Relaxed surfaces of K2NaAlAs2 (Ibam)

Miller indices refer to the conventional cell with roughly a = 6.8 Å, b = 14.9 Å, c = 6.5 Å. A slab's termination, or an adsorbate's site, needn't be the most stable one. Unless it was free, the lattice is the bulk crystal's, which may come from another functional.

A (010) slab with C added as an adsorbate (2 Al, 4 As, 1 C, 4 K and 2 Na atoms, net moment 2 μB), relaxed in r2SCAN+rVV10 with the first 8 atoms held:
13
Lattice="6.4327 0 0 0 6.6888 0 0 0 20.7589" pbc="T T F"
K 0 1.651 6.531
K 3.216 5.038 6.531
As 3.216 1.982 7.72
As 0 4.707 7.72
Na 1.608 0 9.129
Na 4.825 0 9.129
Al 1.608 3.344 9.129
Al 4.825 3.344 9.129
As 3.217 4.59 10.492
As 0.002 2.077 10.554
C 3.233 6.135 11.534
K 0.001 5.364 11.785
K 3.224 1.992 12.243

A (010) slab with C added as an adsorbate (2 Al, 4 As, 1 C, 4 K and 2 Na atoms), relaxed in r2SCAN+rVV10 with the first 8 atoms held:
13
Lattice="6.4327 0 0 0 6.6888 0 0 0 20.7589" pbc="T T F"
K 0 1.651 6.531
K 3.216 5.038 6.531
As 3.216 1.982 7.72
As 0 4.707 7.72
Na 1.608 0 9.129
Na 4.825 0 9.129
Al 1.608 3.344 9.129
Al 4.825 3.344 9.129
C 4.374 4.669 10.464
As 6.411 1.942 10.551
As 2.609 4.804 10.911
K 3.209 1.634 11.717
K 6.289 5.208 12.232

A (010) slab (2 Al, 4 As, 4 K and 2 Na atoms), relaxed in r2SCAN+rVV10 with the first 8 atoms held:
12
Lattice="6.4327 0 0 0 6.6888 0 0 0 20.7589" pbc="T T F"
K 0 1.651 6.531
K 3.216 5.038 6.531
As 3.216 1.982 7.72
As 0 4.707 7.72
Na 1.608 0 9.129
Na 4.825 0 9.129
Al 1.608 3.344 9.129
Al 4.825 3.344 9.129
As 6.431 1.984 10.539
As 3.21 4.709 10.545
K 3.214 1.652 11.731
K 0.003 5.035 11.728
